Relaxed structures from a DFT study of a neutral P atom on Ge's site in H-covered Ge(111)

They can include metastable forms and reference structures, such as a clean host or a free molecule. Learned potentials proposed many of the starting structures, and made any amorphous part.

A slab (Ge107H18P), relaxed in r2SCAN+rVV10 with the first 27 atoms held:
126
Lattice="12.0007 0 0 -6.0004 10.3929 0 0 0 32.5" pbc="T T F"
H 0 2.309 6
H 4 2.309 6
H 8.001 2.309 6
H -2 5.774 6
H 2 5.774 6
H 6 5.774 6
H -4 9.238 6
H 0 9.238 6
H 4 9.238 6
Ge 0 2.309 7.54
Ge 4 2.309 7.54
Ge 8.001 2.309 7.54
Ge -2 5.774 7.54
Ge 2 5.774 7.54
Ge 6 5.774 7.54
Ge -4 9.238 7.54
Ge 0 9.238 7.54
Ge 4 9.238 7.54
Ge 2 1.155 8.357
Ge 6 1.155 8.357
Ge 10.001 1.155 8.357
Ge 0 4.619 8.357
Ge 4 4.619 8.357
Ge 8.001 4.619 8.357
Ge -2 8.083 8.357
Ge 2 8.083 8.357
Ge 6 8.083 8.357
Ge 2.001 1.155 10.795
Ge 6.001 1.155 10.794
Ge 10.002 1.154 10.795
Ge 0.001 4.619 10.795
Ge 4.001 4.618 10.795
Ge 8.001 4.619 10.794
Ge -2 8.083 10.795
Ge 2.001 8.083 10.795
Ge 6.001 8.083 10.795
Ge 4.003 -0.001 11.611
Ge 8.002 -0.001 11.612
Ge -1.998 3.463 11.612
Ge 2.003 3.463 11.612
Ge 6.003 3.463 11.612
Ge -3.998 6.926 11.612
Ge 0.002 6.928 11.613
Ge 4.003 6.927 11.612
Ge -5.997 10.391 11.611
Ge 4.005 -0.001 14.06
Ge -1.995 3.461 14.062
Ge 2.006 3.462 14.061
Ge 6.005 3.462 14.061
Ge -3.997 6.925 14.06
Ge 0.004 6.926 14.062
Ge 4.006 6.925 14.061
Ge -5.994 10.389 14.059
Ge 2.006 10.39 14.062
Ge 0.008 2.304 14.877
Ge 4.008 2.307 14.881
Ge 8.007 2.306 14.88
Ge -1.996 5.77 14.878
Ge 2.007 5.77 14.879
Ge 6.006 5.769 14.881
Ge -3.991 9.233 14.877
Ge 0.005 9.236 14.878
Ge 4.009 9.234 14.877
Ge 0.006 2.303 17.324
Ge 4.003 2.31 17.331
Ge 8.007 2.306 17.329
Ge -1.997 5.771 17.328
Ge 2.005 5.771 17.329
Ge 6.001 5.771 17.331
Ge -3.997 9.236 17.325
Ge 0.004 9.238 17.328
Ge 4.009 9.236 17.324
Ge 2.009 1.148 18.146
Ge 10.01 1.149 18.144
Ge 6.007 1.153 18.145
Ge 0.005 4.611 18.136
Ge 8.005 4.615 18.144
Ge -1.994 8.08 18.142
Ge 2.01 8.083 18.136
Ge 6.011 8.079 18.146
Ge 4.005 4.617 18.152
Ge 2.009 1.14 20.598
Ge 10.012 1.148 20.593
Ge 6.008 1.153 20.594
Ge 0.002 4.603 20.583
Ge 4.004 4.617 20.605
Ge 8.006 4.613 20.594
Ge -1.996 8.081 20.593
Ge 2.015 8.09 20.583
Ge 6.018 8.084 20.598
Ge 8.011 0.001 21.415
Ge 2.002 3.447 21.398
Ge 6.006 3.461 21.415
Ge 10.005 3.454 21.415
Ge -3.988 6.919 21.417
Ge 0.017 6.919 21.374
Ge 4.016 6.936 21.398
Ge -5.99 10.387 21.42
Ge -1.986 10.387 21.417
Ge 1.954 3.404 23.838
Ge 0.006 6.925 23.813
Ge 4.029 6.998 23.838
Ge 8.021 0.012 23.857
Ge 10.001 3.44 23.857
Ge 5.995 3.467 23.857
Ge -3.977 6.921 23.859
Ge -5.983 10.383 23.861
Ge -1.982 10.376 23.859
P 2.034 5.754 24.341
Ge 3.999 2.305 24.641
Ge -1.967 5.743 24.645
Ge 6.003 5.778 24.641
Ge 0.043 9.225 24.645
Ge -0.014 2.277 24.661
Ge 7.993 2.314 24.651
Ge -3.983 9.228 24.65
Ge 4.021 9.266 24.661
H 2.026 5.758 25.758
H -0.005 2.301 26.203
H 3.98 2.309 26.184
H 8.001 2.309 26.193
H -1.93 5.769 26.187
H 5.99 5.791 26.184
H -3.98 9.226 26.193
H 0.039 9.181 26.187
H 4.003 9.245 26.203

A slab (Ge107H18P), relaxed in r2SCAN+rVV10 with the first 27 atoms held:
126
Lattice="12.0007 0 0 -6.0004 10.3929 0 0 0 32.5" pbc="T T F"
H 0 2.309 6
H 4 2.309 6
H 8.001 2.309 6
H -2 5.774 6
H 2 5.774 6
H 6 5.774 6
H -4 9.238 6
H 0 9.238 6
H 4 9.238 6
Ge 0 2.309 7.54
Ge 4 2.309 7.54
Ge 8.001 2.309 7.54
Ge -2 5.774 7.54
Ge 2 5.774 7.54
Ge 6 5.774 7.54
Ge -4 9.238 7.54
Ge 0 9.238 7.54
Ge 4 9.238 7.54
Ge 2 1.155 8.357
Ge 6 1.155 8.357
Ge 10.001 1.155 8.357
Ge 0 4.619 8.357
Ge 4 4.619 8.357
Ge 8.001 4.619 8.357
Ge -2 8.083 8.357
Ge 2 8.083 8.357
Ge 6 8.083 8.357
Ge 2 1.155 10.795
Ge 6 1.155 10.794
Ge 10.001 1.155 10.794
Ge 0 4.619 10.795
Ge 4 4.619 10.795
Ge 8 4.62 10.795
Ge -2.001 8.084 10.795
Ge 2 8.083 10.794
Ge 6.001 8.083 10.796
Ge 0.002 -0.001 11.612
Ge 4.002 -0.001 11.612
Ge 8.002 -0.001 11.61
Ge -1.999 3.464 11.611
Ge 2.002 3.463 11.612
Ge 6.002 3.463 11.612
Ge -3.998 6.927 11.615
Ge 0.001 6.928 11.611
Ge 4.002 6.927 11.612
Ge -1.995 3.461 14.061
Ge 2.006 3.461 14.061
Ge 6.004 3.461 14.061
Ge -3.996 6.926 14.066
Ge 0.005 6.926 14.061
Ge 4.006 6.925 14.061
Ge -5.994 10.39 14.061
Ge -1.995 10.391 14.061
Ge 2.006 10.39 14.059
Ge 0.007 2.306 14.879
Ge 4.007 2.306 14.882
Ge 8.007 2.305 14.876
Ge -1.991 5.769 14.88
Ge 2.007 5.77 14.879
Ge 6.006 5.768 14.88
Ge -3.992 9.237 14.88
Ge 0.007 9.235 14.876
Ge 4.007 9.234 14.876
Ge 0.005 2.306 17.328
Ge 4.001 2.309 17.331
Ge 8.005 2.305 17.325
Ge -1.994 5.77 17.329
Ge 2.006 5.772 17.328
Ge 6.001 5.771 17.328
Ge -3.997 9.239 17.328
Ge 0.006 9.237 17.325
Ge 4.006 9.235 17.323
Ge 10.008 1.148 18.14
Ge 6.007 1.151 18.139
Ge 0.012 4.612 18.144
Ge 8.007 4.614 18.135
Ge -1.992 8.081 18.135
Ge 2.009 8.081 18.14
Ge 6.01 8.078 18.137
Ge 2.007 1.154 18.152
Ge 4.004 4.614 18.152
Ge 2.003 1.128 20.609
Ge 6.012 1.148 20.588
Ge 10.008 1.145 20.588
Ge -0.012 4.626 20.598
Ge 4.025 4.63 20.609
Ge 8.01 4.616 20.581
Ge -1.993 8.077 20.58
Ge 2.013 8.082 20.588
Ge 6.016 8.075 20.583
Ge 2.01 3.458 21.361
Ge 6.019 3.456 21.401
Ge 10 3.452 21.407
Ge -3.986 6.92 21.403
Ge 0.01 6.935 21.407
Ge 4.019 6.938 21.409
Ge -1.984 10.381 21.402
Ge 2.011 10.387 21.416
Ge 6.001 10.372 21.409
P 1.988 3.471 23.729
Ge -1.98 3.455 23.845
Ge 6.007 3.482 23.84
Ge -3.97 6.911 23.843
Ge 0.017 6.916 23.845
Ge 4.038 6.942 23.845
Ge -2.013 10.378 23.841
Ge 6.007 10.354 23.846
Ge 2.016 10.383 23.858
Ge 0.074 2.283 24.523
Ge 3.944 2.342 24.535
Ge 2.059 5.723 24.523
Ge 8.011 2.295 24.646
Ge -1.973 5.758 24.64
Ge 6.03 5.78 24.637
Ge -3.992 9.209 24.637
Ge 0.018 9.236 24.646
Ge 4.011 9.231 24.656
H 0.259 2.421 26.05
H 3.727 2.467 26.058
H 2.033 5.494 26.05
H 8.017 2.307 26.189
H -1.973 5.758 26.182
H 6.025 5.774 26.179
H -3.988 9.216 26.179
H 0.01 9.225 26.189
H 4.004 9.234 26.199

A slab (Ge107H18P), relaxed in r2SCAN+rVV10 with the first 27 atoms held:
126
Lattice="12.0007 0 0 -6.0004 10.3929 0 0 0 32.5" pbc="T T F"
H 0 2.309 6
H 4 2.309 6
H 8.001 2.309 6
H -2 5.774 6
H 2 5.774 6
H 6 5.774 6
H -4 9.238 6
H 0 9.238 6
H 4 9.238 6
Ge 0 2.309 7.54
Ge 4 2.309 7.54
Ge 8.001 2.309 7.54
Ge -2 5.774 7.54
Ge 2 5.774 7.54
Ge 6 5.774 7.54
Ge -4 9.238 7.54
Ge 0 9.238 7.54
Ge 4 9.238 7.54
Ge 2 1.155 8.357
Ge 6 1.155 8.357
Ge 10.001 1.155 8.357
Ge 0 4.619 8.357
Ge 4 4.619 8.357
Ge 8.001 4.619 8.357
Ge -2 8.083 8.357
Ge 2 8.083 8.357
Ge 6 8.083 8.357
Ge 2.002 1.154 10.795
Ge 6.001 1.154 10.794
Ge 10.003 1.153 10.795
Ge 0.001 4.619 10.796
Ge 4.002 4.618 10.795
Ge 8 4.618 10.796
Ge -2 8.084 10.796
Ge 2.003 8.082 10.795
Ge 6.005 8.081 10.797
Ge 4.004 -0.001 11.614
Ge -1.998 3.463 11.612
Ge 2.003 3.463 11.613
Ge 6.002 3.461 11.614
Ge -3.994 6.925 11.62
Ge 0.002 6.928 11.612
Ge 4.005 6.926 11.611
Ge -5.996 10.39 11.611
Ge 2.003 10.391 11.61
Ge 3.999 0.003 14.062
Ge -2 3.462 14.06
Ge 2 3.464 14.061
Ge 5.997 3.463 14.062
Ge -4.001 6.929 14.072
Ge 0.002 6.929 14.06
Ge 4.003 6.928 14.058
Ge -5.999 10.391 14.058
Ge 2.002 10.392 14.057
Ge 0.003 2.305 14.873
Ge 4 2.31 14.883
Ge 8.001 2.307 14.872
Ge -1.992 5.769 14.881
Ge 2.005 5.774 14.873
Ge 6 5.769 14.882
Ge -3.996 9.24 14.882
Ge 0.003 9.239 14.873
Ge 4.004 9.236 14.874
Ge 0 2.298 17.323
Ge 4 2.309 17.337
Ge 8.003 2.305 17.322
Ge -1.989 5.767 17.335
Ge 2.01 5.779 17.323
Ge 6.001 5.77 17.335
Ge -3.996 9.239 17.335
Ge 0.005 9.238 17.322
Ge 4.006 9.235 17.323
Ge 10.001 1.148 18.146
Ge 6.004 1.153 18.141
Ge 0.025 4.605 18.14
Ge 8.006 4.614 18.135
Ge -1.993 8.08 18.135
Ge 2.006 8.086 18.146
Ge 6.007 8.079 18.139
Ge 2 1.156 18.154
Ge 3.999 4.618 18.154
Ge 1.953 1.135 20.61
Ge 9.998 1.137 20.593
Ge 5.995 1.158 20.588
Ge 0.024 4.605 20.599
Ge 8.015 4.618 20.576
Ge 3.993 4.67 20.61
Ge -1.992 8.072 20.576
Ge 2.014 8.095 20.593
Ge 6.013 8.076 20.578
P 2.027 3.448 21.297
Ge 7.995 0.003 21.414
Ge -1.985 3.44 21.411
Ge 6.005 3.47 21.4
Ge -3.99 6.922 21.402
Ge 0.029 6.928 21.411
Ge 4.024 6.957 21.412
Ge -2.003 10.386 21.399
Ge 5.987 10.358 21.412
Ge 2.004 3.463 23.658
Ge -2.001 3.465 23.849
Ge 6.016 3.473 23.836
Ge -3.993 6.925 23.844
Ge -0.001 6.93 23.849
Ge 4.018 6.941 23.848
Ge -2 10.375 23.836
Ge 5.999 10.372 23.848
Ge 8.002 -0.001 23.855
Ge 0.032 2.313 24.53
Ge 3.987 2.318 24.523
Ge 2.013 5.746 24.53
Ge 8.004 2.305 24.638
Ge -1.994 5.77 24.635
Ge 6.009 5.774 24.637
Ge -3.996 9.231 24.637
Ge 0.005 9.238 24.638
Ge 3.997 9.24 24.653
H 0.204 2.407 26.061
H 3.827 2.41 26.054
H 2.017 5.55 26.062
H 8.003 2.316 26.18
H -1.988 5.767 26.178
H 6.015 5.765 26.179
H -3.985 9.231 26.179
H -0.005 9.234 26.18
H 3.999 9.239 26.196

A slab (Ge107H18P), relaxed in r2SCAN+rVV10 with the first 27 atoms held:
126
Lattice="12.0007 0 0 -6.0004 10.3929 0 0 0 32.5" pbc="T T F"
H 0 2.309 6
H 4 2.309 6
H 8.001 2.309 6
H -2 5.774 6
H 2 5.774 6
H 6 5.774 6
H -4 9.238 6
H 0 9.238 6
H 4 9.238 6
Ge 0 2.309 7.54
Ge 4 2.309 7.54
Ge 8.001 2.309 7.54
Ge -2 5.774 7.54
Ge 2 5.774 7.54
Ge 6 5.774 7.54
Ge -4 9.238 7.54
Ge 0 9.238 7.54
Ge 4 9.238 7.54
Ge 2 1.155 8.357
Ge 6 1.155 8.357
Ge 10.001 1.155 8.357
Ge 0 4.619 8.357
Ge 4 4.619 8.357
Ge 8.001 4.619 8.357
Ge -2 8.083 8.357
Ge 2 8.083 8.357
Ge 6 8.083 8.357
Ge 1.999 1.156 10.794
Ge 6.001 1.155 10.794
Ge 10.002 1.155 10.796
Ge 0.001 4.619 10.795
Ge 3.999 4.619 10.795
Ge 8.001 4.619 10.795
Ge -2 8.083 10.795
Ge 2.001 8.082 10.796
Ge 6 8.084 10.8
Ge 0.003 0.002 11.617
Ge 4.001 0 11.61
Ge 8.002 -0.001 11.61
Ge -1.998 3.464 11.614
Ge 2.001 3.464 11.614
Ge 6.001 3.464 11.61
Ge -3.996 6.926 11.618
Ge 0.001 6.927 11.614
Ge 4 6.925 11.617
Ge -0.006 0.009 14.065
Ge 3.997 0.002 14.057
Ge 7.997 0.002 14.056
Ge -2.002 3.466 14.062
Ge 1.993 3.468 14.062
Ge 5.997 3.466 14.057
Ge -3.996 6.926 14.069
Ge -0.002 6.93 14.062
Ge 3.99 6.93 14.066
Ge 0 2.321 14.893
Ge 3.998 2.311 14.871
Ge 7.999 2.309 14.872
Ge -1.988 5.767 14.893
Ge 1.99 5.769 14.893
Ge 5.999 5.774 14.869
Ge -4.001 9.24 14.869
Ge 0 9.24 14.872
Ge 4 9.238 14.869
Ge 4 2.31 17.319
Ge 7.995 2.309 17.32
Ge 5.999 5.779 17.315
Ge -4.005 9.237 17.315
Ge -0.002 9.243 17.32
Ge 4.001 9.237 17.315
Ge -0.006 2.305 17.353
Ge -2.008 5.778 17.352
Ge 2.001 5.782 17.353
Ge 9.99 1.146 18.14
Ge 2.003 1.15 18.132
Ge 5.998 1.156 18.146
Ge 4.005 4.619 18.132
Ge 7.99 4.615 18.142
Ge -2.002 8.094 18.142
Ge 2.002 8.097 18.14
Ge 6 8.084 18.137
Ge 0.002 4.618 18.183
Ge 9.99 1.129 20.58
Ge 1.973 1.154 20.574
Ge 5.999 1.156 20.594
P -0.032 4.638 20.592
Ge 3.987 4.643 20.574
Ge 8.004 4.618 20.586
Ge -1.998 8.081 20.585
Ge 2.017 8.105 20.579
Ge 6.009 8.078 20.583
Ge 3.997 0.007 21.408
Ge 7.996 0.002 21.419
Ge 10.02 3.424 21.37
Ge 1.959 3.488 21.362
Ge 5.993 3.463 21.408
Ge -3.993 6.925 21.409
Ge 0.044 6.932 21.369
Ge 4.008 6.941 21.405
Ge 5.993 10.379 21.405
Ge 3.986 0.005 23.845
Ge -2.004 3.47 23.82
Ge 1.954 3.491 23.811
Ge 5.989 3.474 23.845
Ge -0.006 6.929 23.819
Ge 3.997 6.937 23.846
Ge 7.994 6.933 23.85
Ge 5.991 10.391 23.846
Ge 7.992 0.005 23.857
Ge -0.016 2.31 24.622
Ge 3.968 2.328 24.583
Ge 7.993 2.319 24.62
Ge -2.001 5.774 24.612
Ge 1.991 5.788 24.622
Ge 5.994 5.779 24.634
Ge -4.008 9.241 24.635
Ge -0.012 9.239 24.62
Ge 3.992 9.242 24.64
H 3.914 2.36 26.125
H -0.001 2.326 26.164
H 8.017 2.351 26.165
H -1.978 5.762 26.155
H 1.985 5.767 26.164
H 5.995 5.777 26.177
H -4.006 9.241 26.177
H -0.027 9.202 26.165
H 4.004 9.236 26.183

A slab (Ge107H18P), relaxed in r2SCAN+rVV10 with the first 27 atoms held:
126
Lattice="12.0007 0 0 -6.0004 10.3929 0 0 0 32.5" pbc="T T F"
H 0 2.309 6
H 4 2.309 6
H 8.001 2.309 6
H -2 5.774 6
H 2 5.774 6
H 6 5.774 6
H -4 9.238 6
H 0 9.238 6
H 4 9.238 6
Ge 0 2.309 7.54
Ge 4 2.309 7.54
Ge 8.001 2.309 7.54
Ge -2 5.774 7.54
Ge 2 5.774 7.54
Ge 6 5.774 7.54
Ge -4 9.238 7.54
Ge 0 9.238 7.54
Ge 4 9.238 7.54
Ge 2 1.155 8.357
Ge 6 1.155 8.357
Ge 10.001 1.155 8.357
Ge 0 4.619 8.357
Ge 4 4.619 8.357
Ge 8.001 4.619 8.357
Ge -2 8.083 8.357
Ge 2 8.083 8.357
Ge 6 8.083 8.357
Ge 1.995 1.144 10.805
Ge 6 1.156 10.792
Ge 9.996 1.155 10.792
Ge -0.008 4.624 10.808
Ge 4.007 4.629 10.805
Ge 8 4.625 10.791
Ge -2.005 8.081 10.791
Ge 1.998 8.088 10.792
Ge 6 8.083 10.789
Ge 7.998 0.002 11.616
Ge 2.007 3.461 11.631
Ge 6.004 3.466 11.604
Ge 9.994 3.462 11.612
Ge -0.001 6.936 11.612
Ge 4 6.939 11.61
Ge 7.998 6.93 11.612
Ge -1.999 10.39 11.603
Ge 5.992 10.388 11.609
Ge 3.967 0.004 14.046
P 1.969 3.482 14.044
Ge 5.98 3.492 14.046
Ge 7.992 0.005 14.062
Ge -2.001 3.469 14.056
Ge -4.002 6.93 14.057
Ge -0.004 6.927 14.056
Ge 4.004 6.947 14.051
Ge 5.987 10.381 14.05
Ge 3.956 2.335 14.847
Ge 0.019 2.284 14.854
Ge 7.988 2.313 14.879
Ge -2.002 5.775 14.879
Ge 2.032 5.77 14.854
Ge 5.999 5.79 14.878
Ge -4.014 9.232 14.877
Ge -0.009 9.248 14.879
Ge 3.991 9.244 14.883
Ge -0.008 2.325 17.312
Ge 3.95 2.339 17.311
Ge 7.982 2.322 17.323
Ge -2.017 5.784 17.327
Ge 1.982 5.774 17.312
Ge 5.986 5.786 17.325
Ge -4.018 9.244 17.325
Ge -0.02 9.248 17.323
Ge 3.984 9.248 17.324
Ge 1.976 1.159 18.147
Ge 5.969 1.173 18.115
Ge 9.987 1.166 18.13
Ge -0.016 4.628 18.142
Ge 3.985 4.638 18.147
Ge 7.985 4.629 18.146
Ge -2.016 8.092 18.146
Ge 1.984 8.09 18.13
Ge 5.983 8.094 18.147
Ge 1.977 1.166 20.595
Ge 5.971 1.172 20.573
Ge 9.982 1.17 20.584
Ge -0.017 4.629 20.592
Ge 3.979 4.634 20.595
Ge 7.984 4.631 20.594
Ge -2.019 8.092 20.594
Ge 1.978 8.092 20.584
Ge 5.981 8.095 20.596
Ge 3.982 0.01 21.405
Ge 7.979 0.013 21.391
Ge 11.979 0.011 21.411
Ge 1.983 3.474 21.412
Ge 5.982 3.476 21.405
Ge 9.985 3.475 21.412
Ge -0.017 6.937 21.412
Ge 3.98 6.942 21.411
Ge 7.983 6.939 21.412
Ge 3.979 0.012 23.847
Ge 7.97 0.018 23.837
Ge 5.979 3.477 23.847
Ge 11.975 0.014 23.851
Ge 1.979 3.477 23.853
Ge 9.979 3.479 23.854
Ge -0.023 6.941 23.853
Ge 3.975 6.944 23.851
Ge 7.98 6.941 23.853
Ge -0.02 2.322 24.637
Ge 3.982 2.321 24.632
Ge 7.98 2.323 24.634
Ge -2.02 5.786 24.641
Ge 1.979 5.786 24.637
Ge 5.978 5.787 24.631
Ge -4.022 9.252 24.631
Ge -0.021 9.25 24.634
Ge 3.971 9.255 24.626
H -0.018 2.321 26.179
H 3.986 2.318 26.174
H 7.974 2.321 26.176
H -2.023 5.788 26.183
H 1.982 5.784 26.179
H 5.98 5.781 26.174
H -4.016 9.254 26.174
H -0.023 9.256 26.176
H 3.962 9.261 26.168

A slab (Ge107H17P), relaxed in r2SCAN+rVV10 with the first 27 atoms held:
125
Lattice="12.0007 0 0 -6.0004 10.3929 0 0 0 32.5" pbc="T T F"
H 0 2.309 6
H 4 2.309 6
H 8.001 2.309 6
H -2 5.774 6
H 2 5.774 6
H 6 5.774 6
H -4 9.238 6
H 0 9.238 6
H 4 9.238 6
Ge 0 2.309 7.54
Ge 4 2.309 7.54
Ge 8.001 2.309 7.54
Ge -2 5.774 7.54
Ge 2 5.774 7.54
Ge 6 5.774 7.54
Ge -4 9.238 7.54
Ge 0 9.238 7.54
Ge 4 9.238 7.54
Ge 2 1.155 8.357
Ge 6 1.155 8.357
Ge 10.001 1.155 8.357
Ge 0 4.619 8.357
Ge 4 4.619 8.357
Ge 8.001 4.619 8.357
Ge -2 8.083 8.357
Ge 2 8.083 8.357
Ge 6 8.083 8.357
Ge 2.003 1.153 10.794
Ge 6.003 1.153 10.795
Ge 10.004 1.153 10.795
Ge 0.003 4.617 10.795
Ge 4.003 4.617 10.795
Ge 8.003 4.617 10.795
Ge -1.997 8.082 10.794
Ge 2.003 8.082 10.795
Ge 6.003 8.082 10.794
Ge -1.996 3.462 11.613
Ge 2.005 3.462 11.611
Ge 6.005 3.462 11.613
Ge -3.996 6.927 11.612
Ge 0.004 6.926 11.611
Ge 4.005 6.926 11.611
Ge -5.995 10.389 11.611
Ge -1.997 10.389 11.611
Ge 2.005 10.39 11.613
Ge -1.993 3.46 14.061
Ge 2.007 3.46 14.058
Ge 6.007 3.46 14.061
Ge -3.993 6.927 14.059
Ge 0.007 6.925 14.058
Ge 4.008 6.925 14.058
Ge -5.991 10.388 14.059
Ge -1.995 10.388 14.059
Ge 2.007 10.388 14.061
Ge 0.01 2.302 14.876
Ge 4.008 2.302 14.876
Ge 8.009 2.304 14.878
Ge -1.993 5.77 14.876
Ge 2.009 5.769 14.873
Ge 6.01 5.77 14.876
Ge -3.991 9.233 14.886
Ge 0.007 9.233 14.876
Ge 4.011 9.233 14.876
Ge 0.012 2.3 17.324
Ge 4.011 2.3 17.324
Ge 8.012 2.303 17.327
Ge -1.991 5.769 17.324
Ge 2.012 5.767 17.321
Ge 6.014 5.769 17.324
Ge -3.989 9.232 17.341
Ge 0.009 9.232 17.324
Ge 4.015 9.232 17.324
Ge 6.013 1.147 18.144
Ge 10.014 1.147 18.144
Ge 0.011 4.61 18.131
Ge 4.016 4.61 18.13
Ge 8.014 4.612 18.144
Ge 2.013 8.078 18.131
Ge 2.013 1.15 18.156
Ge -1.984 8.074 18.155
Ge 6.011 8.074 18.156
Ge 2.016 1.15 20.61
Ge 6.016 1.146 20.592
Ge 10.016 1.146 20.591
Ge 0.013 4.608 20.574
Ge 4.019 4.609 20.573
Ge 8.016 4.611 20.592
Ge -1.98 8.072 20.609
Ge 2.016 8.078 20.574
Ge 6.013 8.073 20.61
Ge -1.982 3.455 21.407
Ge 2.018 3.473 21.4
Ge 6.016 3.455 21.408
Ge -3.983 6.917 21.419
Ge 0.034 6.909 21.4
Ge 4.001 6.909 21.4
Ge -5.985 10.384 21.42
Ge -1.981 10.384 21.42
Ge 2.017 10.382 21.407
Ge -1.982 3.453 23.848
Ge 2.019 3.571 23.845
Ge 0.122 6.859 23.845
Ge 3.918 6.86 23.845
Ge 2.019 10.384 23.849
Ge 6.02 3.454 23.85
Ge -3.98 6.915 23.862
Ge -5.983 10.384 23.862
Ge -1.978 10.383 23.862
Ge 0.036 2.333 24.633
Ge 4.005 2.331 24.634
Ge 8.021 2.298 24.634
Ge -1.941 5.758 24.633
Ge 5.984 5.76 24.634
Ge -3.98 9.227 24.641
Ge 0.043 9.196 24.634
Ge 3.998 9.196 24.633
P 2.022 5.762 24.797
H 0.034 2.336 26.176
H 4.012 2.336 26.176
H 8.024 2.297 26.176
H -1.937 5.751 26.175
H 5.985 5.754 26.176
H -3.977 9.226 26.183
H 0.052 9.196 26.176
H 3.995 9.196 26.176
